Relaxed surfaces of K2SiF6 (Fm-3m)

Miller indices refer to the conventional cell with roughly a = 8.1 Å. A slab's termination, or an adsorbate's site, needn't be the most stable one. Unless it was free, the lattice is the bulk crystal's, which may come from another functional.

A (551) slab (60 F, 20 K and 10 Si atoms), relaxed in r2SCAN:
90
Lattice="5.6827 0 0 2.8413 20.2912 0 0 0 28.0625" pbc="T T F"
F 1.228 0.717 7.899
F 4.455 0.717 7.899
K 2.841 2.776 8.775
F 5.683 2.554 8.86
Si 5.683 0.867 9.026
F 4.068 13.013 8.991
F 7.297 13.013 8.991
K 5.683 19.335 9.318
F 2.841 19.48 9.304
F 2.841 14.854 9.946
K 5.683 15.023 9.904
F 1.632 4.989 10.072
F 4.05 4.989 10.072
Si 2.841 13.166 10.118
F 1.195 1.026 10.26
F 4.488 1.026 10.26
K 5.683 11.33 10.402
F 2.841 11.491 10.4
F 2.841 6.845 11.031
K 5.683 6.999 11.026
F 4.49 17.358 11.102
F 6.876 17.358 11.102
Si 2.841 5.167 11.235
F 4.037 13.332 11.35
F 7.329 13.332 11.35
F 2.841 3.487 11.493
K 5.683 3.164 11.564
F 5.683 19.202 12.079
K 2.841 19.539 12.079
F 4.49 9.368 12.169
F 6.875 9.368 12.169
Si 5.683 17.52 12.297
F 1.643 5.329 12.44
F 4.04 5.329 12.44
F 5.683 15.84 12.533
K 2.841 15.52 12.646
F 5.683 11.221 13.133
K 2.841 11.566 13.175
Si 5.683 9.543 13.364
F 1.201 1.43 13.515
F 4.481 1.43 13.515
F 4.482 17.679 13.483
F 6.884 17.679 13.483
F 5.683 7.863 13.611
K 2.841 7.559 13.743
K 2.841 3.581 14.319
F 5.683 3.277 14.451
F 4.481 9.71 14.547
F 6.884 9.71 14.547
F 4.042 13.752 14.58
F 7.323 13.752 14.58
Si 5.683 1.598 14.698
K 5.683 19.866 14.887
F 2.841 20.21 14.93
K 5.683 15.911 15.416
F 2.841 15.592 15.53
F 1.643 5.811 15.622
F 4.04 5.811 15.622
Si 2.841 13.911 15.766
F 1.192 1.772 15.894
F 4.49 1.772 15.894
K 5.683 11.893 15.984
F 2.841 12.23 15.983
K 5.683 7.976 16.499
F 2.841 7.653 16.57
F 4.487 18.1 16.712
F 6.878 18.1 16.712
Si 2.841 5.974 16.828
K 5.683 4.142 17.036
F 2.841 4.295 17.032
F 4.034 14.073 16.961
F 7.331 14.073 16.961
F 5.683 19.94 17.663
K 2.841 20.102 17.661
F 4.488 10.114 17.802
F 6.878 10.114 17.802
Si 5.683 18.265 17.944
F 1.632 6.152 17.99
F 4.05 6.152 17.99
F 5.683 16.577 18.116
K 2.841 16.409 18.159
K 2.841 12.097 18.744
F 5.683 11.951 18.758
Si 5.683 10.273 19.037
F 4.456 18.418 19.072
F 6.91 18.418 19.072
F 5.683 8.586 19.203
K 2.841 8.365 19.287
F 4.455 10.424 20.163
F 6.91 10.424 20.163

A (110) slab (24 F, 8 K and 4 Si atoms), relaxed in r2SCAN:
36
Lattice="5.6827 0 0 0 8.0365 0 0 0 26.4821" pbc="T T F"
F 1.227 0 7.886
F 4.455 0 7.886
Si 0 0 9.024
F 0 1.697 9.078
K 2.841 1.86 9.059
K 2.841 6.176 9.059
F 0 6.34 9.078
F 1.195 0 10.267
F 4.487 0 10.267
F 1.649 4.018 10.56
F 4.034 4.018 10.56
K 0 1.995 11.838
F 2.841 2.323 11.776
Si 2.841 4.018 11.767
F 2.841 5.714 11.776
K 0 6.041 11.838
F 1.64 4.018 12.963
F 4.043 4.018 12.963
F 1.201 0 13.519
F 4.481 0 13.519
K 2.841 2.023 14.644
K 2.841 6.013 14.644
Si 0 0 14.715
F 0 1.696 14.707
F 0 6.341 14.707
F 1.192 0 15.922
F 4.49 0 15.922
F 1.646 4.018 16.215
F 4.037 4.018 16.215
K 0 2.158 17.423
F 2.841 2.322 17.404
F 2.841 5.715 17.404
K 0 5.879 17.423
Si 2.841 4.018 17.458
F 1.614 4.018 18.596
F 4.069 4.018 18.596
